Relaxed structures: P42/mnm TaO2(100) on Fd-3m Fe3O4(111)

2 cells of TaO2(100) on 1 of Fe3O4(111), with [01-1] along [10-1]; the film is strained by +3.2% and +3.1% in the plane and −4.8% along its normal. The learned potential PET-MAD placed the film on the substrate, for up to three pairs of terminations. DFT then relaxed up to 6 Å on each side of the interface, with the rest of the substrate held and the rest of the film rigid, and the same atoms of each slab alone.

The interface (18 Fe, 44 O and 10 Ta atoms), relaxed in r2SCAN+rVV10:
72
Lattice="5.8903 0 0 -2.9452 5.1012 0 0 0 40.32" pbc="T T F"
Fe 0 3.401 7.14
O 0 1.636 7.763
O 2.945 1.7 7.809
O -1.528 4.283 7.763
O 1.528 4.283 7.763
Fe 1.473 0.85 8.943
Fe 4.418 0.85 8.943
Fe 2.945 3.401 8.943
O 0 0 10.077
O 2.945 0.064 10.123
O 1.528 2.518 10.123
O 4.362 2.518 10.123
Fe 0 3.401 10.747
Fe 2.945 1.7 11.348
Fe 0 0 11.949
O 1.528 0.882 12.573
O 4.362 0.882 12.573
O 2.945 3.337 12.573
O 0 3.401 12.618
Fe 2.945 0 13.753
Fe -1.473 2.551 13.753
Fe 1.473 2.551 13.753
O 2.945 1.7 14.887
O 0 1.765 14.932
O -1.417 4.219 14.932
O 1.417 4.219 14.932
Fe 2.945 5.098 15.559
Fe -0.001 3.409 16.083
Fe 2.947 1.71 16.775
O -1.398 2.597 17.379
O 1.399 2.595 17.388
O -0.001 5.036 17.363
O 2.943 5.081 17.416
Fe 0.006 1.642 18.514
Fe -1.404 4.215 18.595
Fe 1.415 4.215 18.595
O 1.443 0.796 19.68
O 4.461 0.797 19.672
O 2.955 3.537 19.715
O 0.008 3.182 19.924
Fe 2.952 1.735 20.277
Fe 0.008 0.224 20.924
Ta 0.008 3.038 21.847
O -1.46 4.262 21.891
O 1.476 4.263 21.889
Ta 2.953 2.956 22.288
O 1.399 2.1 23.302
O 4.506 2.1 23.303
O 2.952 4.824 23.991
O 0.008 4.887 23.982
Ta 1.474 0.739 24.765
Ta 4.43 0.741 24.767
O 0.008 1.761 25.813
O 2.952 1.8 25.765
O -1.465 4.378 26.186
O 1.478 4.379 26.187
Ta 0.006 3.31 27.164
Ta 2.951 3.31 27.164
O 1.481 2.299 28.248
O 4.426 2.299 28.248
O 0.006 4.795 28.517
O 2.951 4.795 28.517
Ta 1.476 0.786 29.516
Ta 4.422 0.786 29.516
O 0.004 1.821 30.636
O 2.949 1.821 30.636
O -1.466 4.499 31.02
O 1.48 4.499 31.02
Ta 0.002 3.311 31.823
Ta 2.947 3.311 31.823
O -1.469 2.974 33.044
O 1.476 2.974 33.044

The slab of Fd-3m Fe3O4(111) alone (18 Fe and 24 O atoms), relaxed in r2SCAN+rVV10:
42
Lattice="5.8903 0 0 -2.9452 5.1012 0 0 0 26.88" pbc="T T F"
Fe 0 3.401 6.526
O 0 1.636 7.15
O 2.945 1.7 7.196
O -1.528 4.283 7.15
O 1.528 4.283 7.15
Fe 1.473 0.85 8.33
Fe 4.418 0.85 8.33
Fe 2.945 3.401 8.33
O 0 0 9.464
O 2.945 0.064 9.51
O 1.528 2.518 9.51
O 4.362 2.518 9.51
Fe 0 3.401 10.133
Fe 2.945 1.7 10.735
Fe 0 0 11.336
O 1.528 0.882 11.96
O 4.362 0.882 11.96
O 2.945 3.337 11.96
O 0 3.401 12.005
Fe 2.945 0 13.139
Fe -1.473 2.551 13.139
Fe 1.473 2.551 13.139
O 2.945 1.7 14.274
O 0 1.765 14.319
O -1.417 4.219 14.319
O 1.417 4.219 14.319
Fe 5.889 0 14.978
Fe 0.003 3.398 15.6
Fe 2.947 1.698 16.14
O -1.428 2.578 16.739
O 1.43 2.575 16.739
O -0.001 5.046 16.739
O 0.001 0.002 16.871
Fe 0 1.735 17.963
Fe -1.445 4.235 17.966
Fe 1.446 4.236 17.965
O 0.002 3.404 18.948
O 1.417 0.817 19.215
O 4.473 0.818 19.214
O 2.946 3.464 19.214
Fe 2.945 1.7 19.624
Fe 5.889 0 20.098

The strained slab of P42/mnm TaO2(100) alone (20 O and 10 Ta atoms), relaxed in r2SCAN+rVV10:
30
Lattice="5.8903 0 0 -2.9452 5.1012 0 0 0 25.6" pbc="T T F"
O -1.601 3.571 7.019
O 1.581 3.636 7.049
Ta -0.012 3.342 8.002
Ta 2.943 3.088 8.453
O 1.265 2.028 8.867
O 4.638 2.085 8.961
O -0.002 4.758 9.239
O 2.929 4.636 9.47
Ta 1.619 0.794 10.445
Ta 4.249 0.787 10.453
O 0.011 1.811 11.466
O 2.934 1.829 11.652
O -1.455 4.353 11.724
O 1.462 4.371 11.748
Ta 0 3.351 12.832
Ta 2.945 3.351 12.832
O 1.475 2.341 13.916
O 4.42 2.341 13.916
O 0 4.837 14.184
O 2.945 4.837 14.184
Ta 1.471 0.828 15.184
Ta 4.416 0.828 15.184
O -0.002 1.863 16.304
O 2.943 1.863 16.304
O -1.471 4.54 16.688
O 1.474 4.54 16.688
Ta -0.004 3.352 17.49
Ta 2.941 3.352 17.49
O -1.475 3.015 18.712
O 1.47 3.015 18.712

The interface (18 Fe, 44 O and 10 Ta atoms), relaxed in r2SCAN+rVV10:
72
Lattice="5.8903 0 0 -2.9452 5.1012 0 0 0 40.32" pbc="T T F"
Fe 0 0 7.004
Fe 0 3.401 7.606
O 0 1.636 8.229
O -1.528 4.283 8.229
O 1.528 4.283 8.229
O 2.945 1.7 8.275
Fe 1.473 0.85 9.409
Fe 4.418 0.85 9.409
Fe 2.945 3.401 9.409
O 0 0 10.543
O 2.945 0.064 10.589
O 1.528 2.518 10.589
O 4.362 2.518 10.589
Fe 0 3.401 11.213
Fe 2.945 1.7 11.814
Fe 0 0 12.415
O 1.528 0.882 13.039
O 4.362 0.882 13.039
O 2.945 3.337 13.039
O 0 3.401 13.084
Fe 2.945 0 14.219
Fe -1.473 2.551 14.219
Fe 1.473 2.551 14.219
O 2.945 1.7 15.353
O 0 1.765 15.398
O -1.417 4.219 15.398
O 1.417 4.219 15.398
Fe 0.001 0.001 16.009
Fe -0.001 3.4 16.579
Fe 2.945 1.701 17.264
O -1.382 2.603 17.833
O 1.382 2.6 17.837
O -0.003 4.999 17.838
O 0.011 0.006 17.854
Fe 1.519 4.28 19.045
Fe -0.007 1.684 19.088
Fe -1.492 4.256 19.089
O 1.442 0.835 20.03
O 4.414 0.845 19.996
O 2.937 3.402 19.995
O -0.145 3.318 20.645
Fe 2.932 1.694 20.665
O 3.107 0.369 22.237
O 1.872 2.51 22.236
Ta 0.284 3.567 22.452
Ta 1.67 0.967 23.483
O -0.128 1.858 23.567
O -1.401 4.065 23.567
O 1.538 4.292 24.134
O 2.965 1.714 24.576
Ta 4.898 0.919 25.174
Ta 3.242 3.786 25.174
O -0.857 2.907 26.223
O 0.65 0.373 26.376
O 3.582 0.328 26.663
O 2.071 2.941 26.662
Ta 1.893 1.096 27.61
Ta 0.42 3.647 27.61
O 0.282 1.865 28.694
O -1.19 4.415 28.694
O 3.179 1.839 28.963
O 1.706 4.39 28.963
Ta 4.86 1.112 29.962
Ta 3.388 3.662 29.962
O 0.602 0.354 31.082
O -0.87 2.905 31.082
O 3.659 0.414 31.467
O 2.187 2.965 31.467
Ta 1.891 1.1 32.269
Ta 0.419 3.651 32.269
O 0.864 2.205 33.49
O -0.609 4.756 33.49

The slab of Fd-3m Fe3O4(111) alone (18 Fe and 24 O atoms), relaxed in r2SCAN+rVV10:
42
Lattice="5.8903 0 0 -2.9452 5.1012 0 0 0 26.88" pbc="T T F"
Fe 0 0 6.526
Fe 0 3.401 7.128
O 0 1.636 7.752
O 2.945 1.7 7.797
O -1.528 4.283 7.752
O 1.528 4.283 7.752
Fe 1.473 0.85 8.931
Fe 4.418 0.85 8.931
Fe 2.945 3.401 8.931
O 0 0 10.065
O 2.945 0.064 10.111
O 1.528 2.518 10.111
O 4.362 2.518 10.111
Fe 0 3.401 10.735
Fe 2.945 1.7 11.336
Fe 0 0 11.937
O 1.528 0.882 12.561
O 4.362 0.882 12.561
O 2.945 3.337 12.561
O 0 3.401 12.606
Fe 2.945 0 13.741
Fe -1.473 2.551 13.741
Fe 1.473 2.551 13.741
O 2.945 1.7 14.875
O 0 1.765 14.92
O -1.417 4.219 14.92
O 1.417 4.219 14.92
Fe -0.001 0 15.585
Fe 0.002 3.399 16.184
Fe 2.947 1.7 16.782
O -1.396 2.593 17.328
O 1.399 2.593 17.328
O 0.001 5.014 17.328
O 0.001 0 17.436
Fe 0.001 1.678 18.677
Fe -1.49 4.261 18.677
Fe 1.493 4.261 18.677
O 0.001 3.4 19.535
O 1.42 0.819 19.633
O 4.472 0.819 19.633
O 2.946 3.462 19.633
Fe 2.946 1.7 19.999
